Relaxed structures from a DFT study of interstitial H in amorphous InGaZnO4 of low density (5.24 g/cm³)

They can include metastable forms and reference structures, such as a clean host or a free molecule. Learned potentials proposed many of the starting structures, and made any amorphous part.

A periodic cell (24 Ga, 1 H, 24 In, 96 O and 24 Zn atoms, charge -1), relaxed in r2SCAN:
169
Lattice="13.4327 0 0 0 13.4327 0 0 0 13.4327" pbc="T T T"
O 3.058 0.31 0.088
O 1.687 2.806 0.398
Zn 7.158 12.492 0.447
Zn 7.469 3.606 0.588
Ga 3.403 2.067 0.655
In 9.627 6.392 0.852
In 1.46 9.955 0.893
O 13.131 5.1 0.97
O 12.775 9.605 1.026
O 9.989 8.427 1.081
Ga 8.452 9.389 1.321
O 3.24 10.712 1.541
In 4.182 12.627 1.462
O 8.178 5.139 1.567
In 13.03 7.231 1.627
O 7.167 8.063 1.583
Ga 1.002 3.979 1.66
Zn 3.022 6.614 1.736
O 4.23 1.368 2.124
O 6.42 13.08 2.15
O 7.021 2.756 2.23
O 1.51 7.907 2.158
Zn 11.691 4.238 2.516
O 2.274 4.914 2.544
O 11.131 6.117 2.474
O 8.469 10.616 2.643
Ga 5.95 1.421 2.741
O 13.201 3.063 2.705
Ga 12.507 10.101 2.796
O 5.577 10.227 2.794
O 4.43 7.319 2.887
Ga 5.917 8.392 2.882
O 0.837 10.632 3.08
O 10.152 3.342 3.182
Ga 3.821 10.513 3.296
In 8.147 4.076 3.449
O 12.382 8.305 3.422
O 3.503 12.372 3.538
O 11.276 11.115 3.62
In 6.901 11.62 3.623
Zn 1.434 8.812 3.863
O 0.103 0.189 4.016
Ga 10.93 7.26 3.967
O 9.281 8.022 4.008
Zn 1.488 12.235 4.074
Ga 0.111 2.027 4.205
Zn 2.247 4.537 4.404
In 9.595 10.099 4.384
O 5.887 1.115 4.53
O 3.328 9.324 4.569
Zn 11.937 12.689 4.578
Ga 10.304 2.252 4.651
O 7.057 5.266 4.681
O 6.293 8.196 4.687
O 1.715 2.693 4.771
O 10.346 0.402 4.927
Zn 7.816 7.044 4.999
O 8.509 2.641 5.082
In 4.374 7.418 5.053
Zn 4.357 13.239 5.079
O 8.355 11.587 5.206
O 12.052 2.584 5.291
O 5.651 11.803 5.337
O 4.065 5.355 5.439
O 11.387 6.769 5.685
O 0.955 8.785 5.68
Ga 7.04 1.808 5.779
O 1.2 5.542 5.785
O 2.102 11.72 5.865
In 13.361 7.124 6.119
Zn 5.964 4.843 6.209
O 10.327 9.579 6.276
O 12.341 11.891 6.372
Zn 2.075 1.898 6.474
Ga 7.05 11.984 6.474
Ga 9.563 0.203 6.567
O 3.726 0.703 6.635
In 2.64 9.795 6.618
O 7.708 0.35 6.737
O 6.006 2.911 6.824
O 8.479 6.828 6.76
Zn 10.114 7.752 6.959
O 3.611 7.881 7.021
O 0.517 0.989 7.118
In 2.81 5.262 7.099
Ga 11.063 10.929 7.216
In 0.712 12.303 7.255
O 10.138 1.807 7.426
In 12.337 2.256 7.351
O 3.075 3.262 7.502
Ga 4.526 2.151 7.604
O 10.015 12.352 7.826
O 5.907 5.608 8.041
O 7.058 11.325 8.118
O 12.95 7.553 8.188
O 1.118 10.178 8.17
O 3.903 10.97 8.245
Zn 3.598 12.954 8.28
O 12.851 3.951 8.498
In 7.493 7.02 8.529
O 11.53 10.033 8.774
O 2.149 6.006 8.853
Ga 13.192 9.222 8.933
Ga 9.175 2.131 8.966
In 4.199 7.452 9.041
O 9.466 7.965 8.995
O 6.055 8.402 9.037
Zn 5.66 10.298 9.019
O 1.75 12.683 9.042
O 4.401 1.141 9.132
Zn 8.381 12.133 9.148
In 0.021 5.836 9.23
Zn 6.653 4.29 9.345
O 12.21 1.526 9.386
O 7.492 2.518 9.492
Zn 10.964 13.369 9.618
Zn 0.366 0.415 9.8
In 2.451 10.655 9.847
O 9.099 0.41 9.877
Ga 10.136 9.445 9.873
Ga 11.947 3.361 10.063
O 8.217 5.539 10.065
O 10.138 3.137 10.165
O 12.459 12.397 10.157
O 11.655 5.485 10.325
O 3.306 8.861 10.364
O 9.189 10.91 10.413
O 5.277 3.992 10.607
Zn 2.515 5.228 10.669
O 0.203 9.53 10.711
In 9.909 6.651 10.758
O 6.017 11.114 10.772
In 4.328 2.23 10.913
O 4.044 6.422 10.879
O 2.455 3.328 10.994
O 0.776 6.089 11.215
In 7.652 1.207 11.312
O 10.725 8.514 11.319
O 3.228 12.085 11.253
Zn 8.979 4.139 11.367
O 5.658 0.684 11.574
O 1.051 0.866 11.567
Ga 5.021 12.405 11.576
O 12.897 3.38 11.695
In 12.681 11.166 11.738
Zn 0.605 7.943 11.853
Ga 1.114 2.641 12.021
Ga 3.582 7.859 12.124
Ga 9.206 11.39 12.199
Ga 1.967 12.914 12.335
O 8.019 2.897 12.425
In 4.864 4.967 12.42
In 12.45 5.366 12.365
O 8.366 7.321 12.446
H 8.493 8.282 12.437
Zn 6.101 10.055 12.402
O 10.252 5.317 12.59
O 8.393 13.02 12.559
O 5.257 8.438 12.741
O 2.063 8.69 12.811
O 10.905 11.013 12.761
O 0.865 11.6 12.948
O 4.526 2.958 13.009
O 12.497 7.381 13.053
Zn 11.268 9.034 13.167
O 7.98 10.336 13.199
O 3.417 6.277 13.336
O 5.409 11.839 13.331
In 6.475 6.853 13.418

A periodic cell (24 Ga, 1 H, 24 In, 96 O and 24 Zn atoms, charge -1), relaxed in HSE06:
169
Lattice="13.4327 0 0 0 13.4327 0 0 0 13.4327" pbc="T T T"
O 3.051 0.302 0.11
O 1.701 2.804 0.4
Zn 7.166 12.461 0.457
Ga 3.415 2.059 0.649
Zn 7.511 3.583 0.601
In 9.629 6.373 0.848
In 1.465 9.949 0.889
O 13.133 5.091 0.958
O 12.782 9.629 0.994
O 9.957 8.404 1.071
Ga 8.429 9.368 1.32
In 4.178 12.622 1.467
O 8.213 5.113 1.576
In 13.036 7.209 1.621
O 7.133 8.056 1.58
O 3.229 10.719 1.554
Ga 0.991 3.965 1.654
Zn 3.016 6.603 1.742
O 4.261 1.357 2.104
O 7.045 2.732 2.236
O 1.492 7.899 2.152
O 6.432 13.055 2.164
Zn 11.676 4.218 2.504
O 2.247 4.91 2.545
O 11.136 6.105 2.471
O 8.46 10.586 2.645
Ga 5.973 1.399 2.736
O 13.19 3.049 2.692
Ga 12.502 10.102 2.76
O 5.564 10.209 2.811
O 4.401 7.319 2.915
Ga 5.893 8.373 2.887
O 0.827 10.626 3.067
O 10.145 3.316 3.175
Ga 3.814 10.514 3.305
In 8.154 4.056 3.45
O 12.373 8.307 3.376
O 3.503 12.371 3.538
O 11.274 11.102 3.601
In 6.901 11.587 3.621
Zn 1.416 8.821 3.856
O 0.089 0.183 3.998
Ga 10.944 7.257 3.956
O 9.302 8.022 4.019
Zn 1.481 12.232 4.056
Ga 0.096 2.016 4.194
Zn 2.206 4.54 4.401
In 9.605 10.092 4.375
O 5.896 1.128 4.525
Ga 10.306 2.242 4.648
O 3.311 9.331 4.575
Zn 11.927 12.675 4.572
O 1.696 2.69 4.748
O 7.093 5.247 4.683
O 6.279 8.173 4.685
O 10.351 0.401 4.943
Zn 7.818 7.04 4.996
O 8.521 2.635 5.089
In 4.364 7.442 5.08
Zn 4.385 13.25 5.066
O 8.349 11.553 5.186
O 12.046 2.582 5.29
O 5.672 11.816 5.33
O 4.076 5.396 5.48
O 11.408 6.783 5.674
O 0.948 8.759 5.677
Ga 7.051 1.803 5.774
O 1.199 5.546 5.796
O 2.067 11.702 5.858
In 13.363 7.116 6.146
Zn 5.983 4.84 6.212
O 10.334 9.595 6.268
Zn 2.074 1.899 6.447
O 12.343 11.887 6.378
Ga 7.074 11.98 6.461
Ga 9.581 0.223 6.587
O 3.722 0.707 6.619
In 2.6 9.794 6.615
O 7.728 0.344 6.718
O 6.006 2.895 6.811
O 8.472 6.863 6.763
Zn 10.109 7.769 6.942
O 3.608 7.927 7.042
O 0.5 1.002 7.071
In 2.802 5.254 7.102
Ga 11.067 10.93 7.222
In 0.706 12.331 7.236
In 12.343 2.272 7.348
O 10.149 1.817 7.447
O 3.073 3.262 7.47
Ga 4.519 2.156 7.58
O 10.029 12.359 7.827
O 5.965 5.594 8.041
O 7.077 11.339 8.107
O 12.969 7.558 8.203
O 1.122 10.178 8.198
O 3.912 11 8.239
Zn 3.594 12.981 8.276
O 12.837 3.962 8.496
In 7.495 7.023 8.528
O 2.125 5.99 8.838
O 11.522 10.027 8.777
Ga 9.187 2.136 8.986
O 9.462 7.965 9.003
O 6.052 8.403 9.021
Ga 13.19 9.23 8.956
Zn 5.682 10.313 9.002
O 1.734 12.697 9.014
O 4.388 1.176 9.12
In 4.182 7.508 9.056
Zn 8.411 12.126 9.143
In 0.011 5.839 9.238
O 12.232 1.53 9.375
Zn 6.673 4.299 9.37
O 7.512 2.522 9.514
Zn 10.977 13.393 9.647
Zn 0.365 0.401 9.835
In 2.487 10.692 9.817
O 9.105 0.415 9.887
Ga 10.132 9.438 9.883
Ga 11.965 3.354 10.064
O 8.242 5.541 10.073
O 10.163 3.128 10.177
O 12.449 12.411 10.221
O 11.657 5.49 10.33
O 3.28 8.892 10.367
O 9.183 10.899 10.424
O 5.279 4.017 10.621
Zn 2.509 5.239 10.658
In 9.914 6.643 10.748
O 0.128 9.514 10.743
O 5.989 11.123 10.77
In 4.345 2.255 10.898
O 4.024 6.448 10.866
O 2.468 3.334 11
O 0.764 6.094 11.209
O 3.221 12.117 11.238
In 7.661 1.204 11.321
O 10.674 8.499 11.338
Zn 9.007 4.129 11.381
O 5.663 0.697 11.537
O 1.062 0.875 11.585
Ga 5.016 12.425 11.574
O 12.917 3.39 11.688
In 12.681 11.168 11.777
Zn 0.595 7.945 11.863
Ga 1.13 2.649 12.025
Ga 3.577 7.86 12.131
Ga 9.202 11.388 12.205
Ga 1.967 12.919 12.348
O 8.045 2.879 12.43
In 4.858 4.97 12.43
In 12.452 5.367 12.361
H 8.526 8.245 12.444
Zn 6.09 10.07 12.396
O 8.353 7.297 12.46
O 10.267 5.319 12.593
O 8.389 13.015 12.56
O 5.253 8.447 12.723
O 2.061 8.683 12.818
O 10.896 11.002 12.76
O 4.519 2.961 12.999
O 0.876 11.601 12.952
O 12.491 7.369 13.068
Zn 11.253 9.018 13.176
O 7.966 10.353 13.217
O 3.422 6.277 13.334
O 5.397 11.866 13.328
In 6.461 6.868 13.397

A periodic cell (24 Ga, 24 In, 96 O and 24 Zn atoms), relaxed in r2SCAN:
168
Lattice="13.4327 0 0 0 13.4327 0 0 0 13.4327" pbc="T T T"
In 6.354 7.004 0.085
O 3.012 0.225 0.151
O 1.705 2.78 0.42
O 4.622 5.938 0.474
Zn 7.215 12.461 0.471
Ga 3.388 1.971 0.677
Zn 7.589 3.489 0.655
In 9.466 6.38 0.83
O 13.246 5.145 0.874
In 1.517 9.912 0.866
O 12.845 9.567 1.028
O 10.002 8.402 1.12
Ga 8.496 9.398 1.324
O 3.299 10.641 1.515
In 4.234 12.571 1.451
O 8.016 5.124 1.598
In 13.081 7.199 1.597
O 7.162 8.134 1.649
Ga 0.986 3.973 1.651
Zn 3.223 6.544 1.875
O 4.242 1.324 2.139
O 1.614 7.825 2.115
O 6.444 13.062 2.159
O 7.066 2.685 2.277
O 11.099 6.081 2.409
O 2.338 4.877 2.469
Zn 11.615 4.231 2.572
O 13.15 3.103 2.683
O 8.495 10.595 2.691
Ga 5.955 1.384 2.763
Ga 12.56 10.049 2.808
O 5.608 10.281 2.835
O 4.515 7.399 2.984
Ga 6.002 8.477 3.008
O 0.891 10.592 3.058
O 10.061 3.349 3.198
Ga 3.837 10.514 3.296
O 12.425 8.229 3.404
In 8.058 4.094 3.502
O 3.493 12.361 3.509
O 11.318 11.049 3.633
In 6.956 11.652 3.657
Zn 1.53 8.765 3.811
Ga 10.911 7.218 3.902
O 0.065 0.189 3.984
O 9.277 8 4.02
Zn 1.474 12.241 4.027
Ga 0.056 2.029 4.175
Zn 2.236 4.544 4.345
In 9.613 10.074 4.417
O 5.87 1.118 4.556
O 3.358 9.344 4.579
Zn 11.898 12.679 4.556
Ga 10.238 2.254 4.663
O 1.675 2.709 4.697
O 6.988 5.306 4.732
O 6.349 8.262 4.808
O 10.309 0.403 4.917
O 8.462 2.671 5.138
Zn 7.839 7.04 5.052
In 4.424 7.453 5.121
Zn 4.349 13.232 5.053
O 12.004 2.6 5.258
O 8.395 11.6 5.258
O 5.663 11.82 5.345
O 4.014 5.381 5.438
O 11.352 6.736 5.636
O 0.977 8.795 5.615
O 1.125 5.56 5.67
Ga 7.003 1.813 5.821
O 2.083 11.761 5.833
In 13.311 7.179 6
Zn 5.882 4.868 6.245
O 10.339 9.543 6.311
Zn 2.028 1.904 6.393
O 12.284 11.895 6.366
Ga 7.045 11.975 6.501
Ga 9.534 0.172 6.561
O 3.688 0.747 6.577
In 2.627 9.832 6.581
O 7.681 0.352 6.769
O 5.954 2.945 6.84
O 8.492 6.767 6.811
O 0.466 1.019 7.039
In 2.672 5.257 7.027
Zn 10.118 7.715 6.974
O 3.617 7.943 7.01
Ga 11.03 10.922 7.244
In 0.665 12.346 7.191
In 12.291 2.277 7.321
O 10.119 1.79 7.417
O 2.967 3.28 7.487
Ga 4.445 2.201 7.561
O 9.993 12.348 7.848
O 5.785 5.668 8.096
O 12.861 7.624 8.086
O 1.075 10.214 8.109
O 7.064 11.262 8.12
O 3.895 11.022 8.179
Zn 3.569 12.981 8.189
O 12.801 3.984 8.483
In 7.486 7.038 8.552
O 2.107 6.141 8.752
O 11.509 10.074 8.834
Ga 9.145 2.115 8.949
Ga 13.17 9.255 8.899
In 4.214 7.328 8.957
Zn 5.614 10.264 8.987
O 1.718 12.726 8.979
O 4.306 1.179 9.08
O 9.407 7.982 9.057
O 6.01 8.364 9.102
In 13.199 5.919 9.164
Zn 8.348 12.099 9.182
O 12.22 1.543 9.357
Zn 6.669 4.305 9.361
O 7.47 2.516 9.485
Zn 10.96 13.373 9.603
In 2.409 10.75 9.739
Zn 0.371 0.46 9.802
O 9.086 0.395 9.863
Ga 10.11 9.44 9.921
O 8.172 5.511 10.033
Ga 11.918 3.36 10.057
O 10.122 3.062 10.196
O 3.351 8.955 10.163
O 12.472 12.475 10.239
O 11.492 5.489 10.33
Zn 2.281 5.353 10.491
O 9.215 10.939 10.466
O 5.272 3.994 10.603
O 0.25 9.551 10.671
O 6.061 11.083 10.724
In 4.425 2.151 10.873
In 9.692 6.708 10.943
O 0.624 6.17 11.091
O 3.834 6.487 11.063
O 2.586 3.614 11.239
O 3.259 12.075 11.202
In 7.72 1.196 11.331
Zn 9.016 4.134 11.375
O 10.693 8.501 11.367
O 5.733 0.615 11.456
O 1.287 0.973 11.461
Ga 5.06 12.355 11.539
O 12.955 3.418 11.64
In 12.688 11.149 11.736
Zn 0.568 7.978 11.833
Ga 3.644 8.22 11.838
Ga 1.169 2.716 12.032
Ga 9.275 11.437 12.241
In 4.369 4.752 12.275
In 12.38 5.389 12.337
Ga 2.002 12.913 12.288
O 7.979 2.924 12.41
Zn 6.291 10.083 12.362
O 8.18 6.994 12.623
O 5.255 8.548 12.636
O 8.466 13.066 12.605
O 10.256 5.247 12.653
O 2.135 8.518 12.819
O 10.953 11.001 12.811
O 0.931 11.557 12.874
O 4.538 2.771 12.973
O 12.518 7.401 13.034
Zn 11.257 9.009 13.204
O 8.012 10.468 13.291
O 5.453 11.853 13.3
